Relaxed surfaces of Hf3AsN (Cmcm)

Miller indices refer to the conventional cell with roughly a = 3.4 Å, b = 11.2 Å, c = 8.5 Å. A slab's termination, or an adsorbate's site, needn't be the most stable one. Unless it was free, the lattice is the bulk crystal's, which may come from another functional.

A (130) slab with OH added as an adsorbate (As8HHf24N8O), relaxed in RPBE with the first 20 atoms held:
42
Lattice="7.6551 0 0 0 8.5081 0 0 0 23.7824" pbc="T T F"
As 2.093 6.381 6.076
Hf 4.736 6.381 6.547
Hf 7.399 4.789 6.689
Hf 7.399 7.973 6.689
N 5.2 0.001 6.842
As 0.737 2.127 6.754
N 5.2 4.253 6.842
Hf 3.022 0.505 7.204
Hf 3.022 3.749 7.204
Hf 5.68 2.127 7.293
As 7.444 6.381 8.811
Hf 2.501 6.381 8.888
Hf 5.222 4.739 9.187
Hf 5.222 8.024 9.187
N 2.96 0 9.401
N 2.96 4.254 9.401
Hf 0.726 0.512 9.596
Hf 0.726 3.742 9.596
Hf 3.466 2.127 9.851
As 6.183 2.127 9.891
Hf 0.192 6.381 11.423
As 5.126 6.381 11.39
Hf 2.924 4.767 11.679
Hf 2.924 7.995 11.678
N 0.687 0 11.876
N 0.687 4.254 11.876
Hf 6.084 0.494 12.103
Hf 6.083 3.76 12.103
Hf 1.156 2.127 12.372
As 3.861 2.126 12.492
Hf 5.635 6.38 13.994
Hf 0.638 4.771 14.069
Hf 0.639 7.992 14.069
N 6.124 4.262 14.44
N 6.126 8.498 14.441
As 2.926 6.38 14.52
Hf 3.889 0.473 14.578
Hf 3.888 3.777 14.579
Hf 6.631 2.126 14.743
As 1.542 2.127 15.22
O 4.747 2.128 15.943
H 4.498 2.115 16.879

A (130) slab with OH added as an adsorbate (As8HHf24N8O), relaxed in RPBE with the first 20 atoms held:
42
Lattice="7.6551 0 0 0 8.5081 0 0 0 23.7824" pbc="T T F"
As 2.093 6.381 6.076
Hf 4.736 6.381 6.547
Hf 7.399 4.789 6.689
Hf 7.399 7.973 6.689
N 5.2 0.001 6.842
As 0.737 2.127 6.754
N 5.2 4.253 6.842
Hf 3.022 0.505 7.204
Hf 3.022 3.749 7.204
Hf 5.68 2.127 7.293
As 7.444 6.381 8.811
Hf 2.501 6.381 8.888
Hf 5.222 4.739 9.187
Hf 5.222 8.024 9.187
N 2.96 0 9.401
N 2.96 4.254 9.401
Hf 0.726 0.512 9.596
Hf 0.726 3.742 9.596
Hf 3.466 2.127 9.851
As 6.183 2.127 9.891
As 5.131 6.381 11.408
Hf 0.196 6.381 11.462
Hf 2.93 4.762 11.688
Hf 2.93 8 11.688
N 0.701 0 11.892
N 0.701 4.254 11.893
Hf 6.093 0.484 12.089
Hf 6.093 3.77 12.089
Hf 1.168 2.127 12.377
As 3.869 2.127 12.462
Hf 5.653 6.381 14.036
Hf 0.649 4.761 14.099
Hf 0.649 8.001 14.099
N 6.071 0.053 14.397
N 6.071 4.201 14.396
As 2.973 6.381 14.488
Hf 3.9 0.532 14.578
Hf 3.9 3.722 14.578
Hf 6.584 2.127 14.719
As 1.569 2.127 15.219
O 7.478 6.381 15.465
H 7.413 6.381 16.434

A (130) slab with OH added as an adsorbate (As8HHf24N8O), relaxed in RPBE with the first 20 atoms held:
42
Lattice="7.6551 0 0 0 8.5081 0 0 0 23.7824" pbc="T T F"
As 2.093 6.381 6.076
Hf 4.736 6.381 6.547
Hf 7.399 4.789 6.689
Hf 7.399 7.973 6.689
N 5.2 0.001 6.842
As 0.737 2.127 6.754
N 5.2 4.253 6.842
Hf 3.022 0.505 7.204
Hf 3.022 3.749 7.204
Hf 5.68 2.127 7.293
As 7.444 6.381 8.811
Hf 2.501 6.381 8.888
Hf 5.222 4.739 9.187
Hf 5.222 8.024 9.187
N 2.96 0 9.401
N 2.96 4.254 9.401
Hf 0.726 0.512 9.596
Hf 0.726 3.742 9.596
Hf 3.466 2.127 9.851
As 6.183 2.127 9.891
Hf 0.179 6.382 11.425
As 5.119 6.398 11.375
Hf 2.926 4.77 11.697
Hf 2.904 7.988 11.676
N 0.681 0.009 11.886
N 0.68 4.263 11.881
Hf 6.082 0.478 12.088
Hf 6.054 3.766 12.087
Hf 1.147 2.135 12.381
As 3.861 2.053 12.532
Hf 5.597 6.395 13.956
Hf 0.596 4.767 14.068
Hf 0.582 8.032 14.072
N 6.095 0.022 14.42
N 6.076 4.28 14.424
As 2.875 6.369 14.375
Hf 3.884 3.75 14.563
Hf 6.534 2.156 14.707
Hf 3.904 0.52 14.957
As 1.492 2.22 15.197
O 3.904 0.14 16.887
H 3.69 0.671 17.663
